Relaxed structures from a DFT study of one Kr atom on free-standing graphene with a ten-atom hole (two fused rings) whose 8 rim atoms each carry one H

They can include metastable forms, forms that only their symmetry keeps from distorting, and reference structures, such as a clean host or a free molecule. Many lattices were held, and may come from another functional. Learned potentials proposed many of the starting structures, and made any amorphous part.

A sheet (86 C, 8 H and 1 Kr atoms), relaxed in r2SCAN+rVV10:
95
Lattice="14.7362 8.508 0 -14.7362 8.508 0 0 0 14" pbc="T T F"
H -0.974 1.915 5.801
C -1.887 2.495 5.847
C -11.63 8.123 5.846
H 12.587 8.388 5.802
H -12.59 8.623 5.799
C 11.628 8.889 5.848
C 1.884 14.516 5.849
H 0.972 15.098 5.803
C 3.117 2.509 5.938
H 0.614 2.875 5.948
C -4.305 3.902 5.924
C -1.85 3.877 5.895
C 3.084 3.901 5.944
C 5.527 3.9 5.936
C 0.615 3.953 5.936
C -5.534 4.611 5.94
C -3.076 4.603 5.921
C -0.6 4.61 5.918
C 1.836 4.62 5.943
C 4.304 4.614 5.94
C 6.758 4.607 5.937
C -7.976 6.022 5.941
C -5.529 6.023 5.946
C -3.074 6.021 5.935
C -0.613 6.029 5.928
C 1.844 6.034 5.94
C 4.301 6.035 5.943
C 6.758 6.029 5.938
C 9.205 6.02 5.927
C -9.204 6.73 5.925
C -6.756 6.731 5.946
C -4.298 6.728 5.944
C -1.844 6.734 5.933
C 0.613 6.736 5.937
C 3.076 6.742 5.943
C 5.527 6.74 5.942
C 7.979 6.732 5.931
C 10.44 6.717 5.918
C -9.211 8.145 5.921
C -6.76 8.15 5.944
C -4.301 8.147 5.946
C -1.845 8.145 5.939
C 0.611 8.156 5.938
C 3.073 8.157 5.943
C 5.527 8.155 5.945
C 7.983 8.156 5.934
C 10.452 8.167 5.895
C -10.454 8.844 5.895
C -7.985 8.855 5.935
C -5.53 8.856 5.946
C -3.076 8.854 5.944
C -0.614 8.855 5.938
C 1.842 8.866 5.939
C 4.299 8.864 5.945
C 6.758 8.862 5.943
C 9.208 8.866 5.921
C -10.443 10.294 5.918
C -7.982 10.279 5.932
C -5.53 10.271 5.943
C -3.078 10.27 5.944
C -0.616 10.275 5.937
C 1.841 10.277 5.933
C 4.295 10.284 5.944
C 6.753 10.281 5.945
C 9.201 10.281 5.924
C 11.645 10.29 5.864
C -9.207 10.992 5.927
C -6.761 10.983 5.938
C -4.304 10.976 5.943
C -1.847 10.977 5.941
C 0.611 10.982 5.929
C 3.071 10.991 5.936
C 5.526 10.989 5.945
C 7.973 10.99 5.94
C 10.417 10.999 5.909
C -6.761 12.404 5.937
C -4.306 12.398 5.94
C -1.839 12.391 5.944
C 0.597 12.401 5.919
C 3.074 12.409 5.922
C 5.531 12.4 5.941
C 7.979 12.406 5.943
C -5.53 13.112 5.936
C -3.087 13.111 5.944
C -0.618 13.058 5.938
C 1.847 13.135 5.896
C 4.303 13.109 5.925
C 6.754 13.113 5.944
H -0.617 14.136 5.95
C -3.12 14.502 5.938
C 4.317 14.521 5.909
C 3.089 15.229 5.864
H 2.184 1.969 5.952
H -2.187 15.043 5.952
Kr 0.016 0.02 8.201

A sheet (86 C, 8 H and 1 Kr atoms), relaxed in r2SCAN+rVV10:
95
Lattice="14.7362 8.508 0 -14.7362 8.508 0 0 0 14" pbc="T T F"
H -12.584 8.625 5.726
H 0.975 15.095 5.729
C -11.645 6.722 5.828
C -11.627 8.124 5.802
C 1.887 14.516 5.803
C -10.418 6.014 5.909
C -9.202 6.732 5.943
C -9.209 8.147 5.937
C -10.453 8.846 5.887
C -10.442 10.296 5.936
C 0.599 12.403 5.934
C 3.075 12.41 5.936
C 1.849 13.136 5.886
C 4.304 13.111 5.943
H 2.186 1.969 5.974
C 3.118 2.51 5.974
C -6.756 3.9 6.041
C 3.086 3.902 6.013
C 5.529 3.901 5.998
C -7.981 4.607 6.006
C 1.838 4.622 6.045
C 4.305 4.615 6.011
C 6.76 4.609 6.017
C -7.974 6.023 5.989
C -5.528 6.025 6.038
C 1.845 6.035 6.036
C 4.303 6.037 6.024
C 6.759 6.03 6.034
C -6.755 6.732 6.01
C -4.297 6.73 6.044
C 0.615 6.738 6.039
C 3.077 6.744 6.024
C 5.528 6.742 6.03
C -4.3 8.149 6.03
C -1.843 8.147 6.033
C -6.759 8.151 6
C 0.613 8.158 6.019
C 3.075 8.159 6.015
C 5.528 8.157 6.032
C -7.984 8.857 5.973
C -5.529 8.858 6.014
C -3.075 8.856 6.028
C -0.613 8.857 6.017
C 1.843 8.868 6.004
C 4.3 8.866 6.017
C 6.759 8.863 6.045
C -7.98 10.281 5.976
C -5.528 10.273 6.012
C -3.077 10.271 6.021
C -0.615 10.277 5.996
C 1.843 10.279 5.978
C 4.297 10.285 6.001
C 6.754 10.283 6.039
C -9.206 10.993 5.968
C -6.759 10.984 6.002
C -4.303 10.978 6.02
C -1.845 10.979 6.007
C 0.612 10.984 5.967
C 3.072 10.992 5.973
C 5.527 10.991 6.011
C -6.759 12.406 6.017
C -4.305 12.4 6.031
C -1.837 12.393 6.007
C 5.532 12.402 5.989
C -5.529 13.113 6.036
C -3.085 13.112 6.039
C -0.616 13.06 5.967
H -0.615 14.139 5.964
C -3.09 1.784 6.096
H -0.973 1.914 6.097
C -4.319 2.493 6.086
C -1.886 2.496 6.096
H 0.617 2.877 6.104
C -4.304 3.905 6.076
C -1.848 3.878 6.088
C 0.618 3.955 6.078
C -5.533 4.613 6.053
C -3.075 4.605 6.077
C -0.598 4.612 6.077
C -3.073 6.023 6.06
C -0.612 6.031 6.056
C 9.206 6.021 6.054
C -1.843 6.736 6.051
C 7.98 6.734 6.051
C 10.442 6.718 6.074
C 7.984 8.158 6.06
C 10.453 8.169 6.087
H 12.591 8.391 6.098
C 9.209 8.868 6.077
C 11.63 8.89 6.096
C 9.202 10.283 6.076
C 7.974 10.992 6.054
C -3.118 14.503 6.072
H -2.185 15.042 6.098
Kr -14.551 8.439 8.274

A sheet (86 C, 8 H and 1 Kr atoms), relaxed in r2SCAN+rVV10:
95
Lattice="14.7362 8.508 0 -14.7362 8.508 0 0 0 14" pbc="T T F"
Kr 14.572 8.498 5.757
H 2.186 1.973 7.957
C 3.119 2.512 7.978
H 0.615 2.877 8.039
C -6.755 3.901 8.02
C 3.086 3.904 7.997
C 5.529 3.902 8.004
C 0.617 3.955 8.043
C -7.98 4.607 7.999
C -5.532 4.614 8.031
C 1.837 4.623 8.016
C 4.305 4.616 8.005
C 6.76 4.61 8.015
C -10.418 6.015 7.982
C -7.974 6.024 7.992
C -5.527 6.025 8.016
C -3.072 6.023 8.042
C -0.612 6.032 8.048
C 1.845 6.036 8.018
C 4.303 6.038 8.011
C 6.759 6.031 8.025
C 9.206 6.022 8.049
C -11.646 6.724 7.99
C -9.202 6.733 7.983
C -6.754 6.733 7.999
C -4.297 6.73 8.022
C -1.842 6.737 8.04
C 0.615 6.739 8.027
C 3.077 6.744 8.01
C 5.529 6.743 8.016
C 7.98 6.735 8.042
C -11.63 8.125 7.995
C -9.209 8.148 7.983
C -4.3 8.15 8.012
C -1.843 8.148 8.022
C -6.759 8.152 7.996
C 0.613 8.159 8.014
C 3.075 8.159 8.006
C 5.529 8.158 8.014
C 7.984 8.159 8.044
H -12.591 8.625 8.009
C -10.453 8.847 7.985
C -7.984 8.858 7.989
C -5.528 8.858 8.003
C -3.075 8.857 8.014
C -0.613 8.858 8.013
C 1.843 8.868 8.004
C 4.3 8.867 8.005
C 6.759 8.864 8.024
C -10.442 10.297 7.985
C -7.98 10.282 7.996
C -5.528 10.274 8.005
C -3.077 10.272 8.008
C -0.615 10.278 8.001
C 1.843 10.279 7.996
C 4.297 10.286 7.996
C 6.755 10.283 8.017
C -9.206 10.994 7.996
C -6.759 10.985 8.005
C -4.303 10.979 8.008
C -1.846 10.98 8.002
C 0.612 10.984 7.994
C 3.073 10.993 7.99
C 5.528 10.991 8
C 7.974 10.992 8.032
C -6.759 12.407 8.015
C -4.305 12.401 8.017
C -1.838 12.394 7.994
C 0.599 12.403 7.984
C 3.075 12.411 7.984
C 5.533 12.403 7.992
C -5.529 13.114 8.027
C -3.086 13.113 8.013
C -0.617 13.061 7.976
C 1.848 13.137 7.985
C 4.304 13.111 7.984
H -0.616 14.138 7.955
C -3.118 14.505 8.039
C 1.886 14.519 7.996
H -2.186 15.046 8.032
H 0.973 15.101 8.011
C -4.318 2.493 8.092
C -4.304 3.905 8.065
C -1.848 3.879 8.109
C -3.075 4.605 8.07
C -0.599 4.613 8.071
C 10.442 6.72 8.07
C 10.453 8.17 8.11
C 9.209 8.869 8.07
C 9.202 10.284 8.066
C -3.091 1.785 8.157
H -0.974 1.918 8.238
C -1.887 2.498 8.177
H 12.586 8.39 8.243
C 11.628 8.891 8.18

A sheet (86 C and 8 H atoms), relaxed in r2SCAN+rVV10:
94
Lattice="14.7362 8.508 0 -14.7362 8.508 0 0 0 14" pbc="T T F"
H -12.589 8.625 6.829
H 0.973 15.101 6.829
C -10.418 6.015 6.927
C -11.646 6.723 6.882
C -9.202 6.733 6.948
C -11.629 8.125 6.869
C -9.209 8.147 6.944
C -10.453 8.847 6.915
C -10.442 10.297 6.945
C 0.598 12.403 6.942
C 3.075 12.411 6.944
C 1.848 13.137 6.914
C 4.304 13.111 6.949
H -0.617 14.137 6.947
C 1.886 14.519 6.869
H 2.186 1.974 6.957
C 3.119 2.513 6.965
C -6.756 3.901 7.026
C 3.086 3.904 6.998
C 5.529 3.902 6.991
C -7.981 4.607 6.995
C -5.533 4.614 7.04
C 1.838 4.623 7.028
C 4.306 4.616 7
C 6.76 4.61 7.008
C -7.974 6.024 6.98
C -5.527 6.025 7.023
C -3.072 6.023 7.049
C -0.612 6.032 7.049
C 1.846 6.037 7.023
C 4.303 6.038 7.011
C 6.759 6.031 7.024
C 9.206 6.022 7.047
C -6.755 6.733 6.997
C -4.297 6.73 7.029
C -1.842 6.737 7.042
C 0.615 6.739 7.029
C 3.077 6.745 7.012
C 5.529 6.743 7.018
C 7.98 6.734 7.042
C -4.3 8.149 7.015
C -1.843 8.148 7.022
C -6.759 8.152 6.989
C 0.613 8.159 7.01
C 3.075 8.16 7.004
C 5.529 8.158 7.018
C 7.984 8.158 7.05
C -7.984 8.857 6.969
C -5.529 8.858 7.001
C -3.075 8.856 7.014
C -0.613 8.857 7.007
C 1.843 8.868 6.996
C 4.3 8.867 7.004
C 6.759 8.864 7.031
C -7.98 10.282 6.974
C -5.529 10.273 6.999
C -3.077 10.271 7.006
C -0.615 10.277 6.989
C 1.843 10.279 6.975
C 4.297 10.286 6.991
C 6.755 10.283 7.024
C -9.206 10.994 6.968
C -6.759 10.985 6.993
C -4.303 10.978 7.006
C -1.846 10.979 6.995
C 0.612 10.984 6.967
C 3.073 10.993 6.97
C 5.527 10.991 6.998
C 7.974 10.992 7.04
C -6.76 12.406 7.008
C -4.305 12.4 7.017
C -1.838 12.393 6.991
C 5.533 12.403 6.981
C -5.529 13.114 7.025
C -3.086 13.112 7.021
C -0.618 13.06 6.958
C -3.09 1.784 7.129
C -4.319 2.493 7.09
C -1.886 2.497 7.14
H 0.617 2.879 7.074
C -4.304 3.905 7.07
C -1.848 3.879 7.1
C 0.618 3.956 7.061
C -3.075 4.605 7.074
C -0.598 4.613 7.075
C 10.442 6.719 7.071
C 10.453 8.169 7.098
C 9.209 8.868 7.073
C 11.629 8.891 7.139
C 9.202 10.283 7.07
C -3.119 14.503 7.054
H -2.186 15.042 7.066
H -0.973 1.915 7.171
H 12.59 8.391 7.17
